Relaxed surfaces of Ca3Bi2O (Cmcm)

Miller indices refer to the conventional cell with roughly a = 3.8 Å, b = 24.6 Å, c = 7.1 Å. A slab's termination, or an adsorbate's site, needn't be the most stable one. Unless it was free, the lattice is the bulk crystal's, which may come from another functional.

A (150) slab with Bi2 beyond the crystal's formula (Bi34Ca48O16), relaxed in r2SCAN+rVV10:
98
Lattice="14.0493 0 0 0 15.2786 0 0 0 29.2058" pbc="T T F"
Bi 8.805 10.845 7.447
Ca 7.102 12.474 9.632
Ca 10.727 12.323 9.724
O 12.462 11.148 9.774
Bi 12.358 5.551 9.904
Bi 5.331 5.506 10.028
Ca 12.517 9.004 9.974
Bi 8.944 9.344 9.964
Ca 5.136 8.979 10.15
Ca 0.115 12.32 10.104
Ca 7.084 2.816 10.209
Ca 0.071 2.892 10.196
Ca 3.542 2.867 10.206
Ca 10.609 2.892 10.151
Bi 1.869 15.218 10.213
Bi 5.324 15.241 10.184
Bi 8.894 15.24 10.164
Bi 12.391 15.201 10.174
Bi 1.936 9.63 10.289
Ca 8.844 6.07 10.42
Ca 1.806 6.167 10.501
O 5.672 11.129 10.515
Ca 3.867 12.344 10.74
O 8.838 3.903 10.861
O 1.807 3.969 10.896
O 12.354 8.897 12.214
O 5.238 8.877 12.373
Ca 6.84 10.347 12.423
Ca 10.558 9.96 12.78
Bi 5.299 3.519 12.905
Bi 12.337 3.501 12.908
Ca 10.52 0.702 13.013
Ca 12.278 6.82 13.038
Ca 0.026 9.958 12.964
Bi 8.865 12.984 12.978
Ca 0.092 0.616 13.082
Ca 5.395 6.818 13.119
Bi 12.336 12.95 13.124
Ca 7.057 0.531 13.168
Ca 3.506 0.597 13.151
Ca 1.802 3.826 13.205
Ca 8.788 3.842 13.171
Ca 3.528 9.873 13.231
Bi 8.785 7.188 13.447
Bi 1.778 12.9 13.504
Bi 1.75 7.114 13.591
Bi 5.263 12.871 13.74
O 8.767 1.704 13.827
O 1.79 1.705 13.892
O 12.259 6.875 15.313
O 5.282 6.875 15.379
Bi 8.786 10.987 15.466
Bi 12.3 1.465 15.615
Bi 12.271 10.958 15.702
Bi 5.264 1.391 15.759
Ca 5.261 4.737 16.034
Ca 12.247 4.753 16.001
Ca 6.992 8.048 16.038
Ca 10.521 13.984 15.975
Ca 8.655 1.762 16.087
Ca 10.543 7.982 16.055
Ca 13.957 7.963 16.123
Bi 1.713 10.908 16.082
Ca 1.771 1.76 16.168
Ca 3.53 7.877 16.193
Bi 5.184 10.874 16.228
Ca 14.023 13.9 16.241
Bi 1.712 5.079 16.297
Bi 8.75 5.06 16.301
Ca 3.492 13.898 16.425
Ca 7.209 13.511 16.782
O 8.811 14.981 16.833
O 1.695 14.961 16.992
O 12.242 4.61 18.309
O 5.211 4.677 18.344
Ca 10.182 11.514 18.465
Ca 12.243 2.413 18.705
O 8.378 12.729 18.69
Ca 5.205 2.51 18.786
Bi 12.113 14.228 18.916
Ca 10.507 5.712 19
Ca 13.979 5.687 19.009
Ca 6.965 5.763 18.997
Bi 5.155 8.618 19.042
Bi 8.726 8.617 19.021
Bi 12.18 8.64 18.992
Bi 1.659 8.657 19.032
Ca 3.44 5.688 19.055
Ca 13.934 11.538 19.101
Ca 8.914 14.879 19.056
Bi 8.718 3.073 19.178
Bi 5.105 14.514 19.242
Ca 1.532 14.854 19.232
Bi 1.691 3.028 19.301
O 1.587 12.71 19.432
Ca 3.322 11.535 19.482
Ca 6.947 11.384 19.573
Bi 5.244 13.013 21.759

A (150) slab with O2 beyond the crystal's formula (Bi32Ca48O18), relaxed in r2SCAN+rVV10:
98
Lattice="14.0493 0 0 0 15.2786 0 0 0 28.2704" pbc="T T F"
O 8.804 6.108 8.087
Ca 7.295 5.115 9.222
Ca 10.348 5.143 9.204
O 5.312 13.28 9.334
O 12.249 13.27 9.323
Ca 8.836 7.811 9.437
Bi 12.385 7.706 9.549
Ca 3.587 14.426 9.645
Ca 13.981 14.42 9.59
Bi 8.762 1.928 9.737
Bi 5.264 2.041 9.746
Bi 12.309 2.047 9.725
Ca 3.474 4.949 9.737
Bi 5.218 7.589 9.682
Ca 12.32 11.138 9.675
Ca 5.232 11.176 9.746
Bi 1.757 2.035 9.752
Ca 14.015 5.012 9.751
Bi 1.775 11.687 9.798
Ca 10.62 14.465 9.816
Ca 6.95 14.444 9.862
Ca 1.696 8.271 10.012
Bi 8.754 11.307 10.064
O 1.742 6.065 10.407
O 8.818 5.864 10.672
O 12.318 11.149 11.909
O 5.241 11.178 11.967
Bi 5.214 5.822 12.321
Bi 12.335 5.761 12.403
Ca 7.048 3.027 12.486
Ca 10.491 3.042 12.456
Ca 0.047 2.865 12.627
Ca 12.315 9.037 12.617
Ca 0.026 12.199 12.558
Ca 10.617 12.265 12.639
Ca 3.503 2.86 12.665
Ca 1.738 6.064 12.721
Ca 8.807 6.139 12.749
Ca 5.243 9.073 12.681
Bi 8.774 9.537 12.715
Ca 3.48 12.197 12.655
Ca 6.951 12.257 12.737
Bi 8.806 15.229 12.745
Bi 1.745 15.163 12.812
Bi 5.236 15.171 12.778
Bi 12.331 15.173 12.766
Bi 1.767 9.378 13.082
O 1.783 3.933 13.396
O 8.759 3.966 13.374
O 5.29 9.079 14.897
O 12.266 9.112 14.874
Bi 12.283 3.668 15.189
Ca 7.098 0.789 15.533
Ca 5.242 6.907 15.521
Ca 12.311 6.981 15.549
Bi 5.243 13.095 15.526
Bi 1.718 13.151 15.504
Bi 8.814 13.153 15.493
Bi 12.305 13.161 15.458
Ca 3.432 0.78 15.632
Ca 10.569 0.849 15.615
Bi 5.276 3.509 15.555
Ca 8.806 3.973 15.589
Ca 10.546 10.186 15.605
Ca 14.003 10.181 15.643
Ca 14.024 0.846 15.713
Ca 1.734 4.008 15.654
Ca 3.558 10.003 15.814
Ca 7.002 10.018 15.784
Bi 8.835 7.223 15.949
Bi 1.714 7.285 15.867
O 8.808 1.868 16.303
O 1.732 1.896 16.362
O 5.232 7.182 17.598
O 12.308 6.981 17.864
Bi 5.296 1.739 18.206
Ca 12.353 4.775 18.258
Ca 7.099 13.88 18.408
Bi 12.275 1.358 18.472
Ca 8.817 1.87 18.525
Ca 0.035 8.033 18.519
Ca 10.575 8.096 18.534
Bi 1.741 10.998 18.545
Bi 8.786 11.004 18.525
Bi 12.292 11.01 18.518
Bi 5.287 11.118 18.533
Ca 3.429 13.859 18.455
Ca 1.73 1.907 18.595
Bi 8.831 5.456 18.588
Ca 10.462 13.898 18.626
Bi 1.664 5.34 18.721
Ca 0.068 13.904 18.681
Ca 5.213 5.234 18.834
O 8.737 15.044 18.936
O 1.8 15.054 18.948
Ca 6.755 7.931 19.049
Ca 3.701 7.902 19.067
O 5.246 6.938 20.183

A (150) slab with Bi2Ca2 beyond the crystal's formula (Bi34Ca50O16), relaxed in r2SCAN+rVV10:
100
Lattice="7.0247 0 0 0 30.5572 0 0 0 29.833" pbc="T T F"
Ca 5.268 26.928 7.81
Bi 1.756 26.686 8.037
O 5.268 26.533 9.855
O 5.268 11.243 10.172
Bi 5.268 20.925 10.249
Bi 5.268 5.562 10.289
Bi 5.268 30.532 10.335
Ca 0.033 2.92 10.388
Ca 3.479 2.92 10.388
Ca 5.268 9.105 10.386
Bi 1.756 0.058 10.468
Bi 1.756 9.611 10.518
Ca 3.561 12.391 10.484
Ca 6.976 12.391 10.484
Bi 1.756 15.302 10.482
Bi 5.268 15.291 10.496
Ca 5.268 24.298 10.47
Bi 1.756 24.806 10.545
Ca 3.52 18.239 10.567
Ca 7.017 18.239 10.567
Ca 3.516 27.708 10.627
Ca 7.021 27.708 10.627
Ca 1.756 6.242 10.746
Ca 1.756 21.45 10.794
O 1.756 4.03 11.086
O 1.756 19.282 11.264
O 5.268 8.936 12.624
O 5.268 24.212 12.665
Bi 5.268 3.598 13.052
Ca 0.043 0.684 13.313
Ca 3.47 0.684 13.313
Ca 0.003 9.987 13.297
Ca 3.509 9.987 13.297
Bi 5.268 18.76 13.344
Ca 1.756 3.862 13.402
Ca 5.268 6.861 13.399
Ca 0.047 15.903 13.387
Ca 3.465 15.903 13.387
Ca 5.268 22.075 13.435
Ca 0.003 25.227 13.402
Ca 3.509 25.227 13.402
Bi 5.268 12.91 13.637
Ca 1.756 19.151 13.567
Bi 5.268 28.159 13.602
Bi 1.756 12.944 13.654
Bi 1.756 28.223 13.662
Bi 1.756 7.143 13.849
Bi 1.756 22.474 13.88
O 1.756 1.746 14.131
O 1.756 17.003 14.177
O 5.268 6.855 15.656
O 5.268 22.112 15.702
Bi 5.268 1.384 15.953
Bi 5.268 16.715 15.984
Bi 1.756 10.948 16.196
Bi 5.268 10.914 16.179
Bi 5.268 26.192 16.171
Bi 1.756 26.256 16.231
Ca 5.268 4.707 16.266
Ca 1.756 1.783 16.398
Ca 3.559 7.955 16.445
Ca 6.978 7.955 16.445
Ca 1.756 16.997 16.434
Ca 5.268 19.996 16.431
Ca 3.515 29.188 16.431
Ca 7.022 29.188 16.431
Bi 1.756 5.098 16.489
Ca 3.515 13.871 16.536
Ca 7.022 13.871 16.536
Ca 3.555 23.174 16.52
Ca 6.982 23.174 16.52
Bi 1.756 20.26 16.781
O 1.756 14.922 17.209
O 1.756 30.203 17.168
O 5.268 4.576 18.569
O 5.268 19.828 18.747
Ca 5.268 2.408 19.039
Ca 5.268 17.616 19.087
Ca 0.004 26.707 19.206
Ca 3.509 26.707 19.206
Ca 0.008 5.619 19.266
Ca 3.504 5.619 19.266
Bi 1.756 8.566 19.337
Ca 0.048 11.467 19.349
Ca 3.464 11.467 19.349
Bi 5.268 14.247 19.315
Bi 5.268 29.609 19.288
Bi 5.268 8.555 19.351
Ca 1.756 14.753 19.447
Ca 3.545 20.938 19.445
Ca 6.992 20.938 19.445
Bi 5.268 23.8 19.365
Ca 1.756 30.117 19.363
Bi 1.756 18.296 19.544
Bi 1.756 23.883 19.498
Bi 1.756 2.933 19.584
O 1.756 12.615 19.661
O 1.756 27.882 19.978
Bi 5.268 27.729 21.796
Ca 1.756 27.487 22.023

A (150) slab with Bi2CaO beyond the crystal's formula (Bi32Ca46O16), relaxed in r2SCAN+rVV10:
94
Lattice="14.0493 0 0 0 15.2786 0 0 0 25.3128" pbc="T T F"
O 5.226 2.48 7.857
O 12.356 2.453 7.859
Bi 5.528 12.182 8.005
Ca 6.958 3.618 8.133
Ca 3.59 9.645 8.116
Ca 5.262 0.339 8.183
Ca 10.625 3.588 8.159
Bi 1.735 6.412 8.235
Bi 5.248 6.552 8.241
Ca 0.029 9.431 8.151
Bi 12.171 12.014 8.186
Ca 12.321 0.339 8.254
Bi 8.806 0.865 8.308
Bi 8.78 6.482 8.288
Bi 12.3 6.484 8.3
Ca 10.479 9.364 8.268
Ca 7.061 9.454 8.251
Ca 14.003 3.608 8.392
Ca 3.59 3.66 8.376
Ca 8.785 12.685 8.534
Bi 1.749 0.547 8.614
O 1.79 10.043 9.032
O 8.795 10.475 9
O 5.297 0.336 10.417
O 12.285 0.323 10.475
Bi 5.324 10.229 10.909
Bi 12.261 10.259 10.87
Ca 3.436 7.468 11.037
Ca 7.058 1.373 11.062
Ca 10.519 1.351 11.132
Ca 0.015 7.4 11.126
Ca 1.745 10.622 11.101
Ca 5.269 13.507 11.101
Ca 13.989 1.442 11.222
Ca 3.597 1.457 11.162
Ca 7.063 7.327 11.161
Ca 10.514 7.305 11.209
Ca 12.311 13.5 11.201
Bi 1.769 14.018 11.249
Bi 8.759 4.334 11.337
Bi 12.253 4.325 11.309
Bi 1.785 4.412 11.323
Bi 5.305 4.356 11.328
Ca 8.775 10.515 11.274
Bi 8.806 13.828 11.601
O 8.798 8.386 11.947
O 1.714 8.478 11.884
O 12.335 13.5 13.429
O 5.251 13.592 13.365
Bi 5.243 8.149 13.712
Bi 8.744 2.343 13.985
Bi 12.264 2.287 13.99
Bi 1.796 2.374 14.003
Bi 5.291 2.365 13.976
Ca 5.275 11.463 14.039
Ca 0.06 5.257 14.091
Bi 12.28 7.96 14.063
Ca 1.739 8.478 14.112
Ca 3.536 14.672 14.104
Ca 10.452 5.242 14.151
Ca 3.53 5.348 14.181
Ca 8.78 8.471 14.212
Ca 12.304 11.356 14.212
Ca 14.035 14.578 14.187
Ca 6.987 14.651 14.152
Ca 6.992 5.326 14.251
Ca 10.614 14.51 14.276
Bi 1.788 11.718 14.443
Bi 8.725 11.749 14.404
O 1.764 6.376 14.838
O 8.753 6.363 14.896
O 5.254 11.503 16.312
O 12.26 11.935 16.281
Bi 12.3 6.152 16.699
Ca 5.264 9.292 16.778
Ca 10.46 3.039 16.937
Ca 0.046 3.091 16.92
Bi 1.75 0.215 17.013
Bi 5.27 0.218 17.025
Bi 5.244 5.834 17.005
Ca 3.57 12.614 17.045
Bi 8.801 0.147 17.072
Bi 12.315 0.287 17.078
Ca 1.728 6.36 17.059
Ca 8.787 6.36 17.13
Bi 1.878 9.963 17.126
Ca 6.989 12.524 17.062
Ca 3.425 3.111 17.153
Ca 7.091 3.081 17.18
Ca 10.459 12.333 17.197
Ca 14.021 12.546 17.162
Bi 8.522 9.796 17.308
O 1.694 4.246 17.453
O 8.823 4.22 17.456
